Relaxed structures from a DFT study of HMe-amd adsorbed on Ni/Si-terminated NiSi(111)

They can include metastable forms and reference structures, such as a clean host or a free molecule. Learned potentials proposed many of the starting structures, and made any amorphous part.

A slab (C4H10N2Ni42Si48), relaxed in rev-vdW-DF2 with the first 51 atoms held:
106
Lattice="12.2077 0 0 -3.6401 9.4845 0 0 0 25" pbc="T T F"
Si 10.925 0.632 6
Si 5.643 3.794 6
Si 0.36 6.955 6
Ni 10.224 2.833 6.214
Ni 4.942 5.995 6.214
Ni -0.341 9.156 6.214
Si 5.426 0.475 6.349
Si 0.144 3.637 6.349
Si 7.069 6.798 6.349
Si 1.746 1.488 6.425
Si 8.671 4.65 6.425
Si 3.389 7.811 6.425
Ni 3.874 2.291 6.56
Ni -1.409 5.453 6.56
Ni 5.516 8.614 6.56
Si 8.455 1.331 6.774
Si 3.172 4.492 6.774
Si -2.11 7.654 6.774
Ni 6.365 2.25 7.511
Ni 1.083 5.412 7.511
Ni 8.008 8.573 7.511
Ni -0.119 1.743 7.78
Ni 6.806 4.905 7.78
Ni 1.523 8.066 7.78
Si 9.998 2.662 8.517
Si 4.716 5.824 8.517
Si -0.567 8.985 8.517
Ni 2.372 1.702 8.731
Ni 9.297 4.863 8.731
Ni 4.015 8.025 8.731
Si 6.102 0.357 8.942
Si 4.499 2.505 8.866
Si 0.82 3.518 8.942
Si -0.783 5.667 8.866
Si 7.745 6.68 8.942
Si 6.142 8.828 8.866
Ni 8.229 1.16 9.077
Ni 2.947 4.321 9.077
Ni -2.336 7.483 9.077
Si 0.603 0.2 9.291
Si 7.528 3.361 9.291
Si 2.246 6.522 9.291
Ni 10.721 1.119 10.028
Ni 5.438 4.28 10.028
Ni 0.156 7.441 10.028
Ni 4.236 0.612 10.296
Ni -1.046 3.773 10.296
Ni 5.879 6.934 10.296
Si 2.147 1.531 11.033
Si 9.072 4.692 11.033
Si 3.789 7.854 11.033
Ni 6.727 0.547 11.228
Ni 1.435 3.725 11.219
Ni 8.37 6.905 11.247
Si 8.862 1.35 11.414
Si 3.554 4.502 11.385
Si -1.696 7.669 11.421
Si 5.173 2.362 11.476
Si -0.094 5.527 11.515
Si 6.816 8.706 11.473
Ni 0.379 0.012 11.594
Ni 7.319 3.163 11.578
Ni 2.04 6.341 11.582
Si 6.66 5.389 11.725
Si -0.307 2.233 11.795
Si 1.292 8.557 11.78
Ni 9.79 3.134 12.55
Ni 4.461 6.252 12.585
Ni -0.825 9.472 12.557
Ni 4.907 8.923 12.829
Ni 3.298 2.622 12.875
Ni -1.972 5.776 12.865
Si 6.518 0.25 13.614
Si 1.289 3.472 13.618
Ni 5.761 2.482 13.707
Ni 0.544 5.735 13.746
Si 8.187 6.594 13.656
Ni 7.332 8.801 13.726
Si 4.366 4.322 13.93
Ni 6.54 4.954 13.872
Si 0.905 0.042 13.96
Si 9.522 1.204 14.008
Ni -0.496 1.868 13.983
Si 7.895 3.115 13.959
Si 2.669 6.774 13.978
Ni 1.038 8.284 13.967
Si -1.102 7.562 14.054
Si -1.028 4.101 14.233
Si 5.756 7.209 14.21
Si 4.151 0.969 14.273
H 2.733 4.536 15.742
N 3.709 4.877 15.704
C 3.604 6.441 15.732
N 4.921 7.026 15.754
H 4.51 3.181 16.678
C 4.491 4.271 16.812
H 5.52 4.647 16.754
H 1.728 6.375 16.799
H 6.484 7.954 16.775
C 2.715 6.852 16.895
H 2.548 7.939 16.86
C 5.459 7.611 16.98
H 4.878 8.49 17.311
H 4.039 4.521 17.782
H 5.503 6.889 17.812
H 3.141 6.599 17.879

A slab (C4H10N2Ni42Si48), relaxed in rev-vdW-DF2 with the first 51 atoms held:
106
Lattice="12.2077 0 0 -3.6401 9.4845 0 0 0 25" pbc="T T F"
Si 10.925 0.632 6
Si 5.643 3.794 6
Si 0.36 6.955 6
Ni 10.224 2.833 6.214
Ni 4.942 5.995 6.214
Ni -0.341 9.156 6.214
Si 5.426 0.475 6.349
Si 0.144 3.637 6.349
Si 7.069 6.798 6.349
Si 1.746 1.488 6.425
Si 8.671 4.65 6.425
Si 3.389 7.811 6.425
Ni 3.874 2.291 6.56
Ni -1.409 5.453 6.56
Ni 5.516 8.614 6.56
Si 8.455 1.331 6.774
Si 3.172 4.492 6.774
Si -2.11 7.654 6.774
Ni 6.365 2.25 7.511
Ni 1.083 5.412 7.511
Ni 8.008 8.573 7.511
Ni -0.119 1.743 7.78
Ni 6.806 4.905 7.78
Ni 1.523 8.066 7.78
Si 9.998 2.662 8.517
Si 4.716 5.824 8.517
Si -0.567 8.985 8.517
Ni 2.372 1.702 8.731
Ni 9.297 4.863 8.731
Ni 4.015 8.025 8.731
Si 6.102 0.357 8.942
Si 4.499 2.505 8.866
Si 0.82 3.518 8.942
Si -0.783 5.667 8.866
Si 7.745 6.68 8.942
Si 6.142 8.828 8.866
Ni 8.229 1.16 9.077
Ni 2.947 4.321 9.077
Ni -2.336 7.483 9.077
Si 0.603 0.2 9.291
Si 7.528 3.361 9.291
Si 2.246 6.522 9.291
Ni 10.721 1.119 10.028
Ni 5.438 4.28 10.028
Ni 0.156 7.441 10.028
Ni 4.236 0.612 10.296
Ni -1.046 3.773 10.296
Ni 5.879 6.934 10.296
Si 2.147 1.531 11.033
Si 9.072 4.692 11.033
Si 3.789 7.854 11.033
Ni 6.722 0.564 11.22
Ni 8.373 6.87 11.226
Ni 1.439 3.742 11.252
Si 8.843 1.335 11.393
Si 3.582 4.503 11.417
Si -1.702 7.675 11.413
Si 5.191 2.364 11.509
Si -0.112 5.55 11.471
Si 6.816 8.684 11.469
Ni 0.393 0.004 11.582
Ni 7.327 3.177 11.584
Ni 2.02 6.334 11.593
Si -0.269 2.223 11.717
Si 6.578 5.394 11.779
Si 1.341 8.56 11.797
Ni 4.459 6.303 12.548
Ni -0.774 9.462 12.55
Ni 9.737 3.083 12.589
Ni 3.314 2.609 12.864
Ni -2.017 5.76 12.852
Ni 4.946 8.947 12.862
Si 6.585 0.306 13.636
Si 8.153 6.581 13.6
Ni 5.821 2.574 13.736
Si 1.294 3.449 13.674
Ni 0.42 5.649 13.727
Ni 7.396 8.819 13.697
Ni -0.373 1.801 13.871
Si 9.637 1.168 13.987
Si 7.943 3.594 13.988
Ni 6.322 5.123 13.968
Si 2.56 6.375 13.959
Si -1.033 7.545 13.99
Ni 1.154 8.191 13.984
Si -2.674 9.424 13.974
Si -1.12 4.031 14.144
Si 4.182 4.4 14.05
Si 4.265 0.937 14.232
Si 5.794 7.292 14.254
N 9.108 1.743 15.581
C 8.809 3.148 15.723
N 10.2 3.89 15.902
H 9.496 5.872 16.14
H 10.777 3.212 16.425
H 5.642 9.322 16.413
C 10.18 5.178 16.648
H -1.018 5.611 16.628
C 8.852 0.815 16.676
H 6.953 2.898 16.75
H 7.771 0.67 16.857
C 7.882 3.47 16.884
H 7.599 4.532 16.877
H 9.326 1.143 17.617
H 9.859 5.022 17.685
H 8.312 3.215 17.867

A slab (C4H10N2Ni42Si48), relaxed in rev-vdW-DF2 with the first 51 atoms held:
106
Lattice="12.2077 0 0 -3.6401 9.4845 0 0 0 25" pbc="T T F"
Si 10.925 0.632 6
Si 5.643 3.794 6
Si 0.36 6.955 6
Ni 10.224 2.833 6.214
Ni 4.942 5.995 6.214
Ni -0.341 9.156 6.214
Si 5.426 0.475 6.349
Si 0.144 3.637 6.349
Si 7.069 6.798 6.349
Si 1.746 1.488 6.425
Si 8.671 4.65 6.425
Si 3.389 7.811 6.425
Ni 3.874 2.291 6.56
Ni -1.409 5.453 6.56
Ni 5.516 8.614 6.56
Si 8.455 1.331 6.774
Si 3.172 4.492 6.774
Si -2.11 7.654 6.774
Ni 6.365 2.25 7.511
Ni 1.083 5.412 7.511
Ni 8.008 8.573 7.511
Ni -0.119 1.743 7.78
Ni 6.806 4.905 7.78
Ni 1.523 8.066 7.78
Si 9.998 2.662 8.517
Si 4.716 5.824 8.517
Si -0.567 8.985 8.517
Ni 2.372 1.702 8.731
Ni 9.297 4.863 8.731
Ni 4.015 8.025 8.731
Si 6.102 0.357 8.942
Si 4.499 2.505 8.866
Si 0.82 3.518 8.942
Si -0.783 5.667 8.866
Si 7.745 6.68 8.942
Si 6.142 8.828 8.866
Ni 8.229 1.16 9.077
Ni 2.947 4.321 9.077
Ni -2.336 7.483 9.077
Si 0.603 0.2 9.291
Si 7.528 3.361 9.291
Si 2.246 6.522 9.291
Ni 10.721 1.119 10.028
Ni 5.438 4.28 10.028
Ni 0.156 7.441 10.028
Ni 4.236 0.612 10.296
Ni -1.046 3.773 10.296
Ni 5.879 6.934 10.296
Si 2.147 1.531 11.033
Si 9.072 4.692 11.033
Si 3.789 7.854 11.033
Ni 6.72 0.562 11.221
Ni 8.372 6.871 11.23
Ni 1.44 3.743 11.25
Si 8.842 1.329 11.394
Si 3.584 4.504 11.417
Si -1.702 7.673 11.416
Si 5.191 2.364 11.506
Si -0.111 5.55 11.468
Si 6.814 8.684 11.473
Ni 0.392 0.005 11.584
Ni 7.325 3.175 11.581
Ni 2.021 6.333 11.592
Si -0.265 2.223 11.711
Si 6.579 5.395 11.78
Si 1.339 8.558 11.798
Ni 4.459 6.304 12.548
Ni 9.736 3.078 12.578
Ni -0.776 9.456 12.554
Ni -2.015 5.758 12.844
Ni 3.317 2.606 12.862
Ni 4.946 8.952 12.869
Si 6.583 0.307 13.638
Si 8.158 6.579 13.612
Ni 5.816 2.571 13.735
Si 1.299 3.444 13.67
Ni 0.421 5.647 13.722
Ni 7.395 8.82 13.703
Ni -0.371 1.795 13.862
Si 9.64 1.174 14.007
Si 7.931 3.582 13.973
Ni 6.32 5.123 13.968
Si 2.561 6.373 13.956
Si -1.037 7.531 14.012
Ni 1.151 8.187 13.984
Si -2.674 9.419 13.973
Si -1.11 4.016 14.121
Si 4.182 4.399 14.051
Si 4.262 0.932 14.232
Si 5.796 7.293 14.252
N 9.109 1.769 15.595
C 8.814 3.176 15.705
N 10.157 3.987 15.832
H 9.879 4.972 15.97
H 5.513 9.338 16.421
C 8.752 0.848 16.667
H 7.657 0.747 16.783
H -0.919 2.506 16.809
H 6.942 3.06 16.76
H 7.716 4.644 16.847
C 7.915 3.561 16.87
H -0.261 4.163 16.945
C -1.18 3.561 16.962
H 9.183 1.152 17.635
H 8.334 3.293 17.853
H 10.514 3.695 17.923

A slab (C4H10N2Ni42Si48), relaxed in rev-vdW-DF2 with the first 51 atoms held:
106
Lattice="12.2077 0 0 -3.6401 9.4845 0 0 0 25" pbc="T T F"
Si 10.925 0.632 6
Si 5.643 3.794 6
Si 0.36 6.955 6
Ni 10.224 2.833 6.214
Ni 4.942 5.995 6.214
Ni -0.341 9.156 6.214
Si 5.426 0.475 6.349
Si 0.144 3.637 6.349
Si 7.069 6.798 6.349
Si 1.746 1.488 6.425
Si 8.671 4.65 6.425
Si 3.389 7.811 6.425
Ni 3.874 2.291 6.56
Ni -1.409 5.453 6.56
Ni 5.516 8.614 6.56
Si 8.455 1.331 6.774
Si 3.172 4.492 6.774
Si -2.11 7.654 6.774
Ni 6.365 2.25 7.511
Ni 1.083 5.412 7.511
Ni 8.008 8.573 7.511
Ni -0.119 1.743 7.78
Ni 6.806 4.905 7.78
Ni 1.523 8.066 7.78
Si 9.998 2.662 8.517
Si 4.716 5.824 8.517
Si -0.567 8.985 8.517
Ni 2.372 1.702 8.731
Ni 9.297 4.863 8.731
Ni 4.015 8.025 8.731
Si 6.102 0.357 8.942
Si 4.499 2.505 8.866
Si 0.82 3.518 8.942
Si -0.783 5.667 8.866
Si 7.745 6.68 8.942
Si 6.142 8.828 8.866
Ni 8.229 1.16 9.077
Ni 2.947 4.321 9.077
Ni -2.336 7.483 9.077
Si 0.603 0.2 9.291
Si 7.528 3.361 9.291
Si 2.246 6.522 9.291
Ni 10.721 1.119 10.028
Ni 5.438 4.28 10.028
Ni 0.156 7.441 10.028
Ni 4.236 0.612 10.296
Ni -1.046 3.773 10.296
Ni 5.879 6.934 10.296
Si 2.147 1.531 11.033
Si 9.072 4.692 11.033
Si 3.789 7.854 11.033
Ni 6.729 0.549 11.225
Ni 1.435 3.725 11.21
Ni 8.366 6.904 11.25
Si 8.864 1.359 11.41
Si 3.553 4.503 11.375
Si -1.699 7.668 11.421
Si 5.175 2.362 11.481
Si -0.095 5.528 11.518
Si 6.818 8.709 11.468
Ni 0.381 0.015 11.597
Ni 7.318 3.166 11.579
Ni 2.038 6.346 11.583
Si 6.65 5.39 11.731
Si -0.311 2.234 11.793
Si 1.298 8.558 11.78
Ni 9.789 3.142 12.557
Ni 4.444 6.245 12.602
Ni -0.818 9.468 12.556
Ni 4.911 8.937 12.816
Ni 3.295 2.616 12.869
Ni -1.975 5.778 12.869
Si 6.525 0.252 13.615
Si 1.298 3.499 13.592
Ni 5.753 2.487 13.715
Si 8.175 6.595 13.658
Ni 7.334 8.81 13.721
Ni 0.534 5.74 13.755
Si 4.326 4.31 13.949
Ni 6.518 4.957 13.875
Si 0.91 0.039 13.964
Si 9.525 1.214 14.008
Ni -0.485 1.873 13.982
Si 7.886 3.124 13.963
Si 2.659 6.698 14.031
Ni 1.063 8.265 13.965
Si -1.094 7.567 14.052
Si -1.028 4.101 14.246
Si 5.743 7.236 14.199
Si 4.163 0.953 14.267
N 3.888 4.87 15.814
C 3.632 6.433 15.776
N 4.929 7.064 15.754
H 1.912 4.192 16.159
H 4.812 4.763 16.262
H 3.191 2.968 16.406
C 2.921 4.024 16.556
H 6.609 7.75 16.79
H 1.76 6.444 16.879
C 2.767 6.878 16.945
H 2.649 7.97 16.881
C 5.6 7.375 17.015
H 2.944 4.263 17.628
H 5.069 8.158 17.581
H 5.71 6.49 17.67
H 3.202 6.63 17.927
